Relaxed structures: Fm-3m BaO(100) on P21/m PbTi3O7(001)

5 cells of BaO(100) on 3 of PbTi3O7(001), with [011] along [010]; the film is strained by +1.3% and −2.4% in the plane and +0.5% along its normal. The learned potential PET-MAD placed the film on the substrate, for up to three pairs of terminations. DFT then relaxed up to 6 Å on each side of the interface, with the rest of the substrate held and the rest of the film rigid, and the same atoms of each slab alone.

The interface (35 Ba, 119 O, 12 Pb and 36 Ti atoms), relaxed in r2SCAN+rVV10:
202
Lattice="3.8079 0 0 0 19.7543 0 0 0 51.84" pbc="T T F"
O 2.854 1.172 6.506
O 2.854 7.757 6.506
O 2.854 14.341 6.506
Pb 0.947 2.668 6.759
Pb 0.947 9.253 6.759
Pb 0.947 15.838 6.759
O 2.854 4.562 7.666
Ti 2.851 6.394 7.712
O 2.854 11.147 7.666
Ti 2.851 12.979 7.712
O 2.854 17.732 7.666
Ti 2.851 19.564 7.712
O 0.948 6.572 8.003
O 0.948 13.157 8.003
O 0.948 19.742 8.003
O 0.948 2.515 9.07
O 0.948 9.1 9.07
O 0.948 15.685 9.07
O 2.852 0.556 9.529
O 2.852 7.141 9.529
O 2.852 13.726 9.529
Ti 0.949 0.778 9.796
Ti 0.949 7.363 9.796
Ti 0.949 13.948 9.796
Pb 2.853 3.824 9.917
Pb 2.853 10.409 9.917
Pb 2.853 16.994 9.917
O 0.948 5.472 10.519
O 0.948 12.057 10.519
O 0.948 18.642 10.519
O 0.949 1.133 11.691
O 0.949 7.718 11.691
O 0.949 14.303 11.691
Ti 0.952 5.727 12.311
Ti 0.952 12.312 12.311
Ti 0.952 18.896 12.311
O 0.952 3.81 12.6
O 0.952 10.395 12.6
O 0.952 16.979 12.6
O 2.856 5.806 12.715
O 2.856 12.39 12.715
O 2.856 18.975 12.715
Ti 0.952 2.176 13.28
Ti 0.952 8.76 13.28
Ti 0.952 15.345 13.28
O 2.856 1.917 13.741
O 2.856 8.502 13.741
O 2.856 15.086 13.741
O 0.952 0.093 14.19
O 0.952 6.678 14.19
O 0.952 13.263 14.19
Ti 2.856 6.419 14.651
Ti 2.856 13.004 14.651
Ti 2.856 19.589 14.651
O 0.952 2.789 15.216
O 0.952 9.374 15.216
O 0.952 15.959 15.216
O 2.856 4.785 15.331
O 2.856 11.37 15.331
O 2.856 17.954 15.331
Ti 2.856 2.868 15.62
Ti 2.856 9.453 15.62
Ti 2.856 16.037 15.62
O 2.856 0.895 16.244
O 2.856 7.479 16.244
O 2.856 14.064 16.244
O 2.856 3.151 17.418
O 2.856 9.736 17.418
O 2.856 16.321 17.418
Pb 0.952 4.875 17.668
Pb 0.952 11.46 17.668
Pb 0.952 18.045 17.668
Ti 2.856 1.275 18.199
Ti 2.856 7.86 18.199
Ti 2.856 14.445 18.199
O 0.952 1.482 18.486
O 0.952 8.067 18.486
O 0.952 14.652 18.486
O 2.856 6.071 18.688
O 2.856 12.656 18.688
O 2.856 19.241 18.688
O 0.952 4.048 19.856
O 0.952 10.633 19.856
O 0.952 17.218 19.856
O 2.856 2.053 20.058
O 2.856 8.638 20.058
O 2.856 15.222 20.058
Ti 0.952 2.26 20.345
Ti 0.952 8.844 20.345
Ti 0.952 15.429 20.345
Pb 2.856 5.244 20.876
Pb 2.856 11.829 20.876
Pb 2.856 18.414 20.876
O 0.952 0.384 21.126
O 0.952 6.968 21.126
O 0.952 13.553 21.126
O 0.953 2.655 22.301
O 0.953 9.248 22.309
O 0.952 15.803 22.325
Ti 0.953 0.667 22.924
Ti 0.953 7.233 22.877
Ti 0.953 13.847 22.928
O 0.953 5.346 23.23
O 2.857 7.323 23.182
O 0.952 18.508 23.243
O 2.856 0.747 23.314
O 0.952 11.908 23.299
O 2.856 13.861 23.321
Ti 0.953 3.707 23.897
Ti 0.953 10.283 23.936
Ti 0.952 16.882 23.92
O 2.857 3.523 24.314
O 2.857 16.687 24.336
O 2.857 9.966 24.389
O 0.953 8.124 24.747
O 0.953 1.623 24.794
O 0.952 14.668 24.825
Ti 2.857 7.879 25.064
Ti 2.857 1.361 25.262
Ti 2.857 14.321 25.297
O 2.857 6.273 25.786
O 0.953 4.322 25.929
O 0.953 17.454 25.946
O 0.953 10.696 26.009
O 2.857 19.517 26.049
O 2.857 12.748 26.113
Ti 2.857 4.401 26.292
Ti 2.857 17.412 26.328
Ti 2.857 10.558 26.48
O 2.857 2.505 26.727
O 2.857 15.526 26.705
O 2.857 8.684 26.78
Ba 0.953 7.093 27.895
O 2.857 4.974 28.068
O 2.857 17.732 28.138
Ba 0.952 19.691 28.115
O 2.857 10.832 28.235
Ba 0.953 12.643 28.162
Ba 0.954 3.156 28.784
Ba 0.953 15.821 28.811
O 2.856 1.338 29.194
O 2.857 14.113 29.191
O 0.956 7.511 30.489
Ba 2.856 9.823 30.822
Ba 2.859 5.717 31.308
O 0.955 3.853 31.361
O 0.954 11.51 31.406
Ba 2.858 17.597 31.549
Ba 2.861 1.597 31.6
Ba 2.861 13.578 31.566
O 0.954 15.703 31.562
O 0.954 19.436 31.7
O 2.858 1.745 34.265
Ba 0.954 3.72 34.265
O 2.858 5.696 34.265
Ba 0.954 7.671 34.265
O 2.858 9.647 34.265
Ba 0.954 11.622 34.265
O 2.858 13.598 34.265
Ba 0.954 15.573 34.265
O 2.858 17.548 34.265
Ba 0.954 19.524 34.265
Ba 2.858 1.745 37.039
O 0.954 3.72 37.039
Ba 2.858 5.696 37.039
O 0.954 7.671 37.039
Ba 2.858 9.647 37.039
O 0.954 11.622 37.039
Ba 2.858 13.598 37.039
O 0.954 15.573 37.039
Ba 2.858 17.548 37.039
O 0.954 19.524 37.039
O 2.858 1.745 39.812
Ba 0.954 3.72 39.812
O 2.858 5.696 39.812
Ba 0.954 7.671 39.812
O 2.858 9.647 39.812
Ba 0.954 11.622 39.812
O 2.858 13.598 39.812
Ba 0.954 15.573 39.812
O 2.858 17.548 39.812
Ba 0.954 19.524 39.812
Ba 2.862 1.748 42.6
Ba 2.862 5.699 42.6
Ba 2.862 9.65 42.6
Ba 2.862 13.6 42.6
Ba 2.862 17.551 42.6
O 0.948 3.723 42.662
O 0.948 7.674 42.662
O 0.948 11.624 42.662
O 0.948 15.575 42.662
O 0.948 19.526 42.662
O 2.854 1.736 45.197
O 2.854 5.687 45.197
O 2.854 9.638 45.197
O 2.854 13.589 45.197
O 2.854 17.54 45.197
Ba 0.954 3.719 45.342
Ba 0.954 7.669 45.342
Ba 0.954 11.62 45.342
Ba 0.954 15.571 45.342
Ba 0.954 19.522 45.342

The strained slab of Fm-3m BaO(100) alone (35 Ba and 35 O atoms), relaxed in r2SCAN+rVV10:
70
Lattice="3.8079 0 0 0 19.7543 0 0 0 30.24" pbc="T T F"
Ba 0.955 3.713 6.823
Ba 0.955 7.664 6.823
Ba 0.955 11.615 6.823
Ba 0.955 15.566 6.823
Ba 0.955 19.517 6.823
O 2.857 1.736 6.965
O 2.857 5.687 6.965
O 2.857 9.638 6.965
O 2.857 13.588 6.965
O 2.857 17.539 6.965
O 0.955 3.714 9.479
O 0.955 7.665 9.479
O 0.955 11.616 9.479
O 0.955 15.566 9.479
O 0.955 19.517 9.479
Ba 2.86 1.738 9.562
Ba 2.86 5.689 9.562
Ba 2.86 9.639 9.562
Ba 2.86 13.59 9.562
Ba 2.86 17.541 9.562
O 2.861 1.738 12.346
Ba 0.957 3.714 12.346
O 2.861 5.689 12.346
Ba 0.957 7.665 12.346
O 2.861 9.64 12.346
Ba 0.957 11.616 12.346
O 2.861 13.591 12.346
Ba 0.957 15.566 12.346
O 2.861 17.542 12.346
Ba 0.957 19.517 12.346
Ba 2.861 1.738 15.12
O 0.957 3.714 15.12
Ba 2.861 5.689 15.12
O 0.957 7.665 15.12
Ba 2.861 9.64 15.12
O 0.957 11.616 15.12
Ba 2.861 13.591 15.12
O 0.957 15.566 15.12
Ba 2.861 17.542 15.12
O 0.957 19.517 15.12
O 2.861 1.738 17.893
Ba 0.957 3.714 17.893
O 2.861 5.689 17.893
Ba 0.957 7.665 17.893
O 2.861 9.64 17.893
Ba 0.957 11.616 17.893
O 2.861 13.591 17.893
Ba 0.957 15.566 17.893
O 2.861 17.542 17.893
Ba 0.957 19.517 17.893
Ba 2.864 1.742 20.682
O 0.95 3.716 20.743
Ba 2.864 5.692 20.682
O 0.95 7.667 20.743
Ba 2.864 9.643 20.682
O 0.95 11.618 20.743
Ba 2.864 13.594 20.682
O 0.95 15.569 20.743
Ba 2.864 17.545 20.682
O 0.95 19.52 20.743
O 2.856 1.73 23.279
O 2.856 5.681 23.279
O 2.856 9.632 23.279
O 2.856 13.583 23.279
O 2.856 17.534 23.279
Ba 0.957 3.712 23.423
Ba 0.957 7.663 23.423
Ba 0.957 11.614 23.423
Ba 0.957 15.565 23.423
Ba 0.957 19.515 23.423

The interface (35 Ba, 119 O, 12 Pb and 36 Ti atoms), relaxed in r2SCAN+rVV10:
202
Lattice="3.8079 0 0 0 19.7543 0 0 0 53.76" pbc="T T F"
O 0.955 0.889 7.084
O 0.955 7.474 7.084
O 0.955 14.059 7.084
O 0.955 3.872 7.563
O 0.955 10.457 7.563
O 0.955 17.042 7.563
Ti 0.956 5.826 7.811
Ti 0.956 12.411 7.811
Ti 0.956 18.995 7.811
O 2.858 5.766 8.104
O 2.858 12.35 8.104
O 2.858 18.935 8.104
Ti 0.956 2.302 8.361
Ti 0.956 8.887 8.361
Ti 0.956 15.472 8.361
O 2.858 1.983 8.943
O 2.858 8.568 8.943
O 2.858 15.153 8.943
O 0.954 6.561 9.57
O 0.954 13.146 9.57
O 0.954 19.731 9.57
Ti 2.859 6.417 9.98
Ti 2.859 13.002 9.98
Ti 2.859 19.587 9.98
O 0.954 2.863 10.361
O 0.954 9.448 10.361
O 0.954 16.033 10.361
O 2.86 4.82 10.693
O 2.86 11.405 10.693
O 2.86 17.989 10.693
Ti 2.854 2.895 10.827
Ti 2.854 9.48 10.827
Ti 2.854 16.065 10.827
O 2.855 0.94 11.49
O 2.855 7.525 11.49
O 2.855 14.11 11.49
O 2.856 3.151 12.65
O 2.856 9.736 12.65
O 2.856 16.321 12.65
Pb 0.952 4.875 12.901
Pb 0.952 11.46 12.901
Pb 0.952 18.045 12.901
Ti 2.856 1.275 13.432
Ti 2.856 7.86 13.432
Ti 2.856 14.445 13.432
O 0.952 1.482 13.719
O 0.952 8.067 13.719
O 0.952 14.652 13.719
O 2.856 6.071 13.92
O 2.856 12.656 13.92
O 2.856 19.241 13.92
O 0.952 4.048 15.089
O 0.952 10.633 15.089
O 0.952 17.218 15.089
O 2.856 2.053 15.29
O 2.856 8.638 15.29
O 2.856 15.222 15.29
Ti 0.952 2.26 15.577
Ti 0.952 8.844 15.577
Ti 0.952 15.429 15.577
Pb 2.856 5.244 16.108
Pb 2.856 11.829 16.108
Pb 2.856 18.414 16.108
O 0.952 0.384 16.359
O 0.952 6.968 16.359
O 0.952 13.553 16.359
O 0.952 2.64 17.533
O 0.952 9.225 17.533
O 0.952 15.81 17.533
Ti 0.952 0.667 18.157
Ti 0.952 7.252 18.157
Ti 0.952 13.837 18.157
O 0.952 5.335 18.445
O 0.952 11.92 18.445
O 0.952 18.504 18.445
O 2.856 0.746 18.561
O 2.856 7.33 18.561
O 2.856 13.915 18.561
Ti 0.952 3.701 19.125
Ti 0.952 10.285 19.125
Ti 0.952 16.87 19.125
O 2.856 3.442 19.587
O 2.856 10.027 19.587
O 2.856 16.611 19.587
O 0.952 1.618 20.035
O 0.952 8.203 20.035
O 0.952 14.788 20.035
Ti 2.856 1.359 20.497
Ti 2.856 7.944 20.497
Ti 2.856 14.529 20.497
O 0.952 4.314 21.061
O 0.952 10.899 21.061
O 0.952 17.484 21.061
O 2.856 6.31 21.177
O 2.856 12.895 21.177
O 2.856 19.479 21.177
Ti 2.856 4.393 21.465
Ti 2.856 10.977 21.465
Ti 2.856 17.562 21.465
O 2.856 15.612 22.032
O 2.856 2.414 22.089
O 2.856 8.973 22.053
O 2.855 4.663 23.26
Pb 0.959 6.506 23.325
O 2.857 11.194 23.288
O 2.856 17.814 23.262
Pb 0.953 19.519 23.515
Ti 2.857 15.723 23.916
Ti 2.857 2.826 24.041
Ti 2.858 9.292 24.103
O 0.953 16.017 24.239
O 0.952 2.99 24.337
O 2.858 7.486 24.34
O 2.857 14.004 24.345
O 0.953 9.542 24.39
Pb 0.954 12.458 24.4
O 2.856 0.986 24.586
O 2.857 16.556 25.782
O 2.856 3.492 25.877
O 2.857 9.852 25.942
Ti 0.952 16.889 25.936
O 0.953 18.696 25.856
Ti 0.952 3.448 26.342
Ti 0.953 9.909 26.44
Pb 2.857 0.401 26.741
O 0.953 11.552 27.104
O 0.953 1.936 27.31
O 0.953 4.933 27.334
Pb 2.86 6.73 27.423
O 0.954 15.894 27.517
O 0.953 8.5 27.562
Pb 2.858 14.446 27.553
O 2.86 6.586 29.685
O 2.859 14.466 29.741
Ba 0.957 12.173 29.767
Ba 0.958 4.415 29.934
Ba 0.959 0.734 30.009
Ba 0.958 8.573 30.128
Ba 0.958 16.673 30.057
O 2.86 18.488 30.218
O 2.86 2.619 30.325
O 2.86 10.517 30.32
Ba 2.862 14.434 32.701
O 0.957 16.401 32.737
O 0.958 0.645 32.805
O 0.957 4.673 32.794
Ba 2.862 6.545 32.836
O 0.957 8.485 32.846
O 0.957 12.525 32.779
Ba 2.863 18.463 32.845
Ba 2.864 2.625 32.86
Ba 2.863 10.561 32.879
Ba 0.959 0.644 35.594
O 2.863 2.62 35.594
Ba 0.959 4.595 35.594
O 2.863 6.571 35.594
Ba 0.959 8.546 35.594
O 2.863 10.522 35.594
Ba 0.959 12.497 35.594
O 2.863 14.473 35.594
Ba 0.959 16.448 35.594
O 2.863 18.423 35.594
O 0.959 0.644 38.368
Ba 2.863 2.62 38.368
O 0.959 4.595 38.368
Ba 2.863 6.571 38.368
O 0.959 8.546 38.368
Ba 2.863 10.522 38.368
O 0.959 12.497 38.368
Ba 2.863 14.473 38.368
O 0.959 16.448 38.368
Ba 2.863 18.423 38.368
Ba 0.959 0.644 41.141
O 2.863 2.62 41.141
Ba 0.959 4.595 41.141
O 2.863 6.571 41.141
Ba 0.959 8.546 41.141
O 2.863 10.522 41.141
Ba 0.959 12.497 41.141
O 2.863 14.473 41.141
Ba 0.959 16.448 41.141
O 2.863 18.423 41.141
Ba 2.867 2.623 43.929
Ba 2.867 6.574 43.929
Ba 2.867 10.525 43.929
Ba 2.867 14.475 43.929
Ba 2.867 18.426 43.929
O 0.953 0.647 43.991
O 0.953 4.598 43.991
O 0.953 8.549 43.991
O 0.953 12.499 43.991
O 0.953 16.45 43.991
O 2.858 2.611 46.526
O 2.858 6.562 46.526
O 2.858 10.513 46.526
O 2.858 14.464 46.526
O 2.858 18.415 46.526
Ba 0.959 0.643 46.671
Ba 0.959 4.593 46.671
Ba 0.959 8.544 46.671
Ba 0.959 12.495 46.671
Ba 0.959 16.446 46.671
